Relaxed structures: I4/mcm Ta2Ni(101) on Fm-3m TiN(100)

3 cells of Ta2Ni(101) on 8 of TiN(100), with [010] along [011]; the film is strained by +1.9% and −2.9% in the plane and +0.7% along its normal. The learned potential PET-MAD placed the film on the substrate, for up to three pairs of terminations. DFT then relaxed up to 6 Å on each side of the interface, with the rest of the substrate held and the rest of the film rigid, and the same atoms of each slab alone.

The strained slab of I4/mcm Ta2Ni(101) alone (21 Ni and 42 Ta atoms), relaxed in r2SCAN+rVV10:
63
Lattice="-5.9858 0 0 -2.9929 -11.9716 0 0 0 25.6" pbc="T T F"
Ta -4.617 -10.576 6.904
Ta -7.608 -6.587 6.904
Ta -4.617 -2.596 6.904
Ni -3.696 -8.172 7.025
Ni -6.689 -4.181 7.025
Ni -3.696 -0.191 7.025
Ta -7.657 -9.743 7.505
Ta -4.664 -5.753 7.505
Ta -1.671 -1.762 7.505
Ta -5.791 -8.168 8.619
Ta -2.798 -4.177 8.619
Ta -5.791 -0.186 8.619
Ni -3.75 -9.706 8.993
Ni -6.743 -5.715 8.993
Ni -3.75 -1.725 8.993
Ta -5.807 -11.277 9.296
Ta -2.813 -7.286 9.296
Ta -5.806 -3.295 9.296
Ta -7.684 -9.669 10.541
Ta -4.692 -5.679 10.541
Ta -1.699 -1.688 10.541
Ni -3.751 -11.221 10.88
Ni -6.744 -7.231 10.88
Ni -3.751 -3.24 10.88
Ta -4.707 -8.789 11.238
Ta -1.714 -4.798 11.238
Ta -4.707 -0.808 11.238
Ta -5.804 -11.174 12.452
Ta -2.811 -7.183 12.452
Ta -5.804 -3.193 12.452
Ni -6.757 -8.73 12.8
Ni -3.764 -4.739 12.8
Ni -0.771 -0.749 12.8
Ta -2.808 -10.282 13.15
Ta -5.801 -6.292 13.15
Ta -2.808 -2.301 13.15
Ta -4.714 -8.706 14.344
Ta -1.722 -4.715 14.344
Ta -4.714 -0.724 14.344
Ni -6.757 -10.257 14.705
Ni -3.764 -6.266 14.705
Ni -0.771 -2.276 14.705
Ta -4.698 -11.795 15.039
Ta -7.691 -7.804 15.039
Ta -4.698 -3.814 15.039
Ta -2.811 -10.205 16.279
Ta -5.804 -6.214 16.279
Ta -2.811 -2.224 16.279
Ni -6.747 -11.795 16.582
Ni -3.754 -7.804 16.582
Ni -6.747 -3.814 16.582
Ta -5.79 -9.349 16.945
Ta -2.798 -5.358 16.945
Ta -5.79 -1.368 16.945
Ta -4.687 -11.776 18.048
Ta -7.68 -7.785 18.048
Ta -4.687 -3.795 18.048
Ni -3.714 -9.348 18.537
Ni -6.707 -5.358 18.537
Ni -3.714 -1.367 18.537
Ta -7.691 -10.938 18.663
Ta -4.698 -6.947 18.663
Ta -1.706 -2.957 18.663

The interface (48 N, 21 Ni, 42 Ta and 48 Ti atoms), relaxed in r2SCAN+rVV10:
159
Lattice="-5.9858 0 0 -2.9929 -11.9716 0 0 0 38.4" pbc="T T F"
N -5.984 -8.979 6.72
N -2.991 -8.979 6.72
N -5.984 -5.986 6.72
N -2.991 -5.986 6.72
N -5.984 -2.993 6.72
N -2.991 -2.993 6.72
N -5.984 0 6.72
N -2.991 0 6.72
Ti -7.482 -10.478 6.903
Ti -4.489 -10.478 6.903
Ti -7.482 -7.485 6.903
Ti -4.489 -7.485 6.903
Ti -4.489 -4.492 6.903
Ti -1.496 -4.492 6.903
Ti -4.489 -1.499 6.903
Ti -1.496 -1.499 6.903
N -7.482 -10.477 8.883
N -4.49 -10.477 8.883
Ti -5.988 -8.981 8.904
Ti -2.995 -8.981 8.904
N -7.482 -7.484 8.883
N -4.49 -7.484 8.883
Ti -5.988 -5.988 8.904
Ti -2.995 -5.988 8.904
N -4.49 -4.491 8.883
N -1.497 -4.491 8.883
Ti -5.988 -2.995 8.904
Ti -2.995 -2.995 8.904
N -4.49 -1.498 8.883
N -1.497 -1.498 8.883
Ti -2.995 -0.002 8.904
Ti -0.002 -0.002 8.904
Ti -7.485 -10.475 10.984
Ti -4.492 -10.475 10.984
N -5.986 -8.98 11.013
N -2.993 -8.98 11.013
Ti -7.485 -7.482 10.984
Ti -4.492 -7.482 10.984
N -5.986 -5.987 11.013
N -2.993 -5.987 11.013
Ti -4.492 -4.49 10.984
Ti -1.499 -4.49 10.984
N -5.986 -2.994 11.013
N -2.993 -2.994 11.013
Ti -4.492 -1.497 10.984
Ti -1.499 -1.497 10.984
N -2.993 -0.001 11.013
N -0.001 -0.001 11.013
Ti -5.981 -11.968 13.118
Ti -2.996 -11.964 13.115
N -7.482 -10.477 13.118
N -4.492 -10.476 13.116
Ti -5.984 -8.989 13.111
Ti -3 -8.987 13.12
N -7.483 -7.49 13.102
N -4.49 -7.486 13.11
Ti -5.986 -5.988 13.117
Ti -2.994 -5.99 13.111
N -4.493 -4.491 13.08
N -1.499 -4.493 13.082
Ti -5.99 -2.993 13.116
Ti -2.999 -3 13.114
N -4.492 -1.494 13.099
N -1.497 -1.497 13.108
Ti -4.494 -10.476 15.22
Ti -7.481 -7.497 15.209
N -5.986 -5.993 15.218
N -2.999 -5.992 15.208
Ti -4.492 -4.503 15.173
Ti -1.5 -4.488 15.178
N -5.993 -2.997 15.226
N -2.989 -2.997 15.21
Ti -4.496 -1.495 15.201
N -2.996 -0.005 15.25
Ti -7.483 -10.472 15.283
N -5.986 -8.98 15.274
N -2.994 -8.981 15.259
Ti -4.494 -7.491 15.258
Ti -1.494 -1.5 15.259
N -5.985 -0.005 15.258
N -7.471 -7.459 17.22
N -4.49 -1.539 17.213
N -4.486 -10.48 17.259
Ti -3.018 -8.956 17.338
Ti -6.037 -5.928 17.257
Ti -2.936 -5.933 17.256
N -4.505 -4.494 17.312
N -1.506 -4.504 17.329
Ti -5.944 -3.066 17.274
Ti -3.054 -3.07 17.256
Ti -2.978 -0.022 17.325
N -7.487 -10.472 17.381
Ti -5.965 -8.932 17.428
N -4.477 -7.431 17.406
N -1.489 -1.56 17.384
Ti -5.996 -0.045 17.364
Ni -4.258 -1.361 19.025
Ni -4.585 -10.684 19.101
Ni -7.533 -7.513 19.087
Ta -7.605 -10.414 19.504
Ta -4.426 -6.812 19.485
Ta -1.615 -2.066 19.476
Ta -2.483 -4.898 20.451
Ta -5.609 -8.883 20.703
Ta -5.716 -0.742 20.82
Ni -6.48 -6.357 20.916
Ni -3.603 -2.478 20.971
Ta -5.619 -3.917 21.091
Ta -2.71 -0.001 21.116
Ni -3.582 -10.354 21.153
Ta -2.585 -7.994 21.264
Ta -7.473 -10.382 22.546
Ta -4.501 -6.342 22.482
Ta -1.54 -2.423 22.494
Ni -3.593 -3.981 22.786
Ni -3.634 -11.923 22.941
Ni -6.56 -7.909 22.866
Ta -1.534 -5.475 23.144
Ta -4.505 -1.531 23.244
Ta -4.515 -9.462 23.313
Ta -5.634 -11.886 24.438
Ta -2.617 -7.852 24.433
Ta -5.628 -3.907 24.378
Ni -6.58 -9.435 24.777
Ni -3.587 -5.444 24.777
Ni -0.594 -1.454 24.777
Ta -8.617 -10.987 25.126
Ta -5.624 -6.997 25.126
Ta -2.631 -3.006 25.126
Ta -4.536 -9.405 26.346
Ta -1.543 -5.414 26.346
Ta -4.536 -1.424 26.346
Ni -6.576 -10.962 26.681
Ni -3.583 -6.972 26.681
Ni -6.576 -2.981 26.681
Ta -7.528 -8.515 27.019
Ta -4.535 -4.525 27.019
Ta -1.542 -0.534 27.019
Ta -8.626 -10.928 28.218
Ta -5.633 -6.938 28.218
Ta -2.64 -2.947 28.218
Ni -3.578 -8.489 28.601
Ni -6.571 -4.498 28.601
Ni -3.578 -0.507 28.601
Ta -5.651 -10.035 28.91
Ta -2.658 -6.044 28.91
Ta -5.651 -2.054 28.91
Ta -7.573 -8.495 30.262
Ta -4.58 -4.505 30.262
Ta -1.587 -0.514 30.262
Ni -3.599 -10.02 30.497
Ni -6.592 -6.03 30.497
Ni -3.599 -2.039 30.497
Ta -7.615 -11.546 30.752
Ta -4.623 -7.555 30.752
Ta -1.63 -3.565 30.752
Ta -5.634 -10.025 31.73
Ta -2.641 -6.035 31.73
Ta -5.634 -2.044 31.73

The strained slab of I4/mcm Ta2Ni(101) alone (21 Ni and 42 Ta atoms), relaxed in r2SCAN+rVV10:
63
Lattice="-5.9858 0 0 -2.9929 -11.9716 0 0 0 25.6" pbc="T T F"
Ni -5.077 -10.922 6.493
Ni -3.671 -0.8 6.488
Ni -7.702 -7.65 6.566
Ta -7.577 -10.323 6.928
Ta -4.378 -6.603 7.004
Ta -1.58 -2.421 7.034
Ta -5.514 -8.86 7.996
Ta -2.534 -4.939 7.987
Ta -5.612 -0.887 8.05
Ni -3.562 -10.448 8.346
Ni -6.503 -6.442 8.293
Ni -3.64 -2.508 8.266
Ta -5.632 -3.994 8.523
Ta -2.603 -0.031 8.587
Ta -2.587 -8.012 8.685
Ta -7.487 -10.428 9.873
Ta -4.52 -6.392 9.875
Ta -1.542 -2.46 9.87
Ni -6.527 -7.982 10.222
Ni -3.586 -4.001 10.182
Ni -0.575 -0.015 10.24
Ta -4.505 -9.557 10.606
Ta -1.518 -5.556 10.577
Ta -4.509 -1.581 10.58
Ta -5.622 -11.939 11.773
Ta -2.618 -7.935 11.781
Ta -5.62 -3.956 11.76
Ni -6.575 -9.491 12.138
Ni -3.582 -5.501 12.138
Ni -0.589 -1.51 12.138
Ta -8.612 -11.044 12.488
Ta -5.619 -7.053 12.488
Ta -2.626 -3.063 12.488
Ta -4.531 -9.461 13.707
Ta -1.538 -5.471 13.707
Ta -4.531 -1.48 13.707
Ni -6.571 -11.019 14.042
Ni -3.578 -7.028 14.042
Ni -6.571 -3.038 14.042
Ta -7.523 -8.572 14.381
Ta -4.53 -4.581 14.381
Ta -1.537 -0.591 14.381
Ta -8.621 -10.985 15.579
Ta -5.628 -6.994 15.579
Ta -2.635 -3.003 15.579
Ni -3.573 -8.545 15.963
Ni -6.566 -4.554 15.963
Ni -3.573 -0.564 15.963
Ta -5.646 -10.091 16.271
Ta -2.653 -6.101 16.271
Ta -5.646 -2.11 16.271
Ta -7.568 -8.552 17.624
Ta -4.575 -4.561 17.624
Ta -1.582 -0.57 17.624
Ni -3.594 -10.077 17.858
Ni -6.587 -6.086 17.858
Ni -3.594 -2.095 17.858
Ta -7.611 -11.602 18.113
Ta -4.618 -7.612 18.113
Ta -1.625 -3.621 18.113
Ta -5.629 -10.081 19.091
Ta -2.636 -6.091 19.091
Ta -5.629 -2.1 19.091

The interface (48 N, 21 Ni, 42 Ta and 48 Ti atoms), relaxed in r2SCAN+rVV10:
159
Lattice="-5.9858 0 0 -2.9929 -11.9716 0 0 0 38.4" pbc="T T F"
N -5.984 -8.979 6.691
N -2.991 -8.979 6.691
N -5.984 -5.986 6.691
N -2.991 -5.986 6.691
N -5.984 -2.993 6.691
N -2.991 -2.993 6.691
N -5.984 0 6.691
N -2.991 0 6.691
Ti -7.482 -10.478 6.874
Ti -4.489 -10.478 6.874
Ti -7.482 -7.485 6.874
Ti -4.489 -7.485 6.874
Ti -4.489 -4.492 6.874
Ti -1.496 -4.492 6.874
Ti -4.489 -1.499 6.874
Ti -1.496 -1.499 6.874
N -7.482 -10.477 8.855
N -4.49 -10.477 8.855
Ti -5.988 -8.981 8.875
Ti -2.995 -8.981 8.875
N -7.482 -7.484 8.855
N -4.49 -7.484 8.855
Ti -5.988 -5.988 8.875
Ti -2.995 -5.988 8.875
N -4.49 -4.491 8.855
N -1.497 -4.491 8.855
Ti -5.988 -2.995 8.875
Ti -2.995 -2.995 8.875
N -4.49 -1.498 8.855
N -1.497 -1.498 8.855
Ti -2.995 -0.002 8.875
Ti -0.002 -0.002 8.875
Ti -7.485 -10.475 10.955
Ti -4.492 -10.475 10.955
N -5.986 -8.98 10.985
N -2.993 -8.98 10.985
Ti -7.485 -7.482 10.955
Ti -4.492 -7.482 10.955
N -5.986 -5.987 10.985
N -2.993 -5.987 10.985
Ti -4.492 -4.49 10.955
Ti -1.499 -4.49 10.955
N -5.986 -2.994 10.985
N -2.993 -2.994 10.985
Ti -4.492 -1.497 10.955
Ti -1.499 -1.497 10.955
N -2.993 -0.001 10.985
N -0.001 -0.001 10.985
N -7.483 -10.458 13.044
N -1.505 -1.493 13.029
Ti -5.991 -11.961 13.072
Ti -2.996 -11.96 13.065
N -4.493 -10.458 13.065
Ti -5.989 -8.955 13.093
Ti -2.996 -8.952 13.111
N -7.487 -7.466 13.102
N -4.493 -7.468 13.107
Ti -5.987 -5.979 13.124
Ti -3 -5.979 13.1
N -4.492 -4.49 13.101
N -1.501 -4.491 13.096
Ti -5.99 -3.001 13.085
Ti -3 -3.003 13.086
N -4.492 -1.496 13.055
N -3.001 -11.954 15.093
Ti -7.484 -10.45 15.132
Ti -1.505 -1.495 15.103
N -5.993 -11.951 15.154
Ti -4.5 -10.443 15.195
N -5.988 -8.956 15.208
N -2.998 -8.957 15.21
N -5.993 -2.98 15.2
N -3.008 -2.979 15.188
Ti -4.499 -1.484 15.172
Ti -7.486 -7.456 15.28
Ti -4.491 -7.456 15.288
N -5.991 -5.965 15.258
N -2.999 -5.964 15.266
Ti -4.496 -4.466 15.264
Ti -1.508 -4.477 15.264
Ti -3.028 -11.949 17.059
Ti -5.97 -11.945 17.21
N -7.477 -10.502 17.229
Ti -2.991 -2.818 17.25
N -1.517 -1.446 17.16
Ti -6.032 -9.093 17.275
Ti -2.926 -9.07 17.269
N -1.513 -4.416 17.315
Ti -6.044 -2.88 17.277
N -4.529 -1.391 17.272
N -4.459 -10.533 17.42
N -7.501 -7.496 17.393
N -4.492 -7.524 17.36
Ti -3.045 -5.958 17.412
Ti -5.951 -5.911 17.362
N -4.509 -4.369 17.43
Ta -4.812 -0.928 19.342
Ta -4.705 -8.006 19.35
Ta -1.708 -4.457 19.351
Ta -7.315 -7.451 19.492
Ta -4.096 -11.085 19.566
Ta -4.282 -3.772 19.589
Ni -2.482 -1.246 20.077
Ni -5.688 -5.627 20.21
Ni -2.727 -9.203 20.306
Ta -6.572 -10.608 20.626
Ta -6.44 -2.642 20.809
Ta -3.381 -6.412 20.899
Ta -4.621 -9.267 21.993
Ta -4.457 -1.241 22.027
Ni -8.574 -10.836 22.111
Ta -1.411 -5.233 22.074
Ni -2.566 -2.864 22.057
Ni -5.516 -6.901 22.2
Ta -1.621 -0.314 22.396
Ta -7.613 -8.333 22.521
Ta -4.632 -4.333 22.577
Ta -6.504 -10.742 23.729
Ta -3.498 -6.75 23.83
Ta -6.499 -2.721 23.781
Ni -2.552 -4.269 24.149
Ni -5.568 -0.287 24.131
Ni -5.553 -8.304 24.163
Ta -3.482 -9.847 24.491
Ta -6.475 -5.856 24.491
Ta -3.482 -1.865 24.491
Ta -7.563 -8.268 25.709
Ta -4.57 -4.277 25.709
Ta -1.577 -0.287 25.709
Ni -5.523 -9.814 26.057
Ni -2.53 -5.824 26.057
Ni -5.523 -1.833 26.057
Ta -7.56 -11.367 26.407
Ta -4.567 -7.376 26.407
Ta -1.574 -3.386 26.407
Ta -3.467 -9.782 27.594
Ta -6.46 -5.791 27.594
Ta -3.467 -1.801 27.594
Ni -5.525 -11.349 27.961
Ni -2.533 -7.359 27.961
Ni -5.525 -3.368 27.961
Ta -6.468 -8.901 28.29
Ta -3.475 -4.911 28.29
Ta -0.482 -0.92 28.29
Ta -7.519 -11.357 29.629
Ta -4.526 -7.367 29.629
Ta -1.533 -3.376 29.629
Ni -2.521 -8.867 29.88
Ni -5.513 -4.877 29.88
Ni -2.521 -0.886 29.88
Ta -4.546 -10.41 30.117
Ta -7.539 -6.419 30.117
Ta -4.546 -2.429 30.117
Ta -6.499 -8.881 31.194
Ta -3.506 -4.89 31.194
Ta -0.513 -0.9 31.194
Ni -8.598 -10.534 31.68
Ni -5.605 -6.543 31.68
Ni -2.612 -2.553 31.68

The strained slab of I4/mcm Ta2Ni(101) alone (21 Ni and 42 Ta atoms), relaxed in r2SCAN+rVV10:
63
Lattice="-5.9858 0 0 -2.9929 -11.9716 0 0 0 25.6" pbc="T T F"
Ta -4.678 -9.093 6.505
Ta -1.685 -5.103 6.505
Ta -4.678 -1.112 6.505
Ta -3.671 -11.562 7.479
Ta -6.664 -7.572 7.479
Ta -3.671 -3.581 7.479
Ni -2.643 -9.111 7.715
Ni -5.635 -5.12 7.715
Ni -2.643 -1.129 7.715
Ta -6.607 -10.628 7.939
Ta -3.614 -6.637 7.939
Ta -6.607 -2.647 7.939
Ta -4.709 -9.053 9.291
Ta -1.716 -5.063 9.291
Ta -4.709 -1.072 9.291
Ni -8.626 -10.609 9.622
Ni -5.633 -6.619 9.622
Ni -2.64 -2.628 9.622
Ta -7.698 -8.191 10.009
Ta -4.705 -4.201 10.009
Ta -1.712 -0.21 10.009
Ta -6.59 -10.575 11.192
Ta -3.597 -6.584 11.192
Ta -6.59 -2.594 11.192
Ni -5.631 -8.124 11.546
Ni -2.638 -4.134 11.546
Ni -5.631 -0.143 11.546
Ta -3.594 -9.671 11.896
Ta -6.586 -5.681 11.896
Ta -3.594 -1.69 11.896
Ta -7.675 -8.092 13.114
Ta -4.682 -4.102 13.114
Ta -1.689 -0.111 13.114
Ni -5.635 -9.639 13.463
Ni -2.642 -5.648 13.463
Ni -5.635 -1.658 13.463
Ta -7.672 -11.192 13.812
Ta -4.679 -7.201 13.812
Ta -1.686 -3.211 13.812
Ta -3.579 -9.607 14.999
Ta -6.572 -5.616 14.999
Ta -3.579 -1.626 14.999
Ni -5.637 -11.174 15.366
Ni -2.644 -7.183 15.366
Ni -5.637 -3.193 15.366
Ta -6.58 -8.726 15.695
Ta -3.587 -4.736 15.695
Ta -0.594 -0.745 15.695
Ta -7.631 -11.182 17.034
Ta -4.638 -7.191 17.034
Ta -1.645 -3.201 17.034
Ni -2.632 -8.692 17.285
Ni -5.625 -4.702 17.285
Ni -2.632 -0.711 17.285
Ta -4.658 -10.235 17.522
Ta -1.665 -6.244 17.522
Ta -4.658 -2.253 17.522
Ta -6.611 -8.706 18.599
Ta -3.618 -4.715 18.599
Ta -0.625 -0.725 18.599
Ni -2.724 -10.358 19.085
Ni -5.716 -6.368 19.085
Ni -2.724 -2.377 19.085
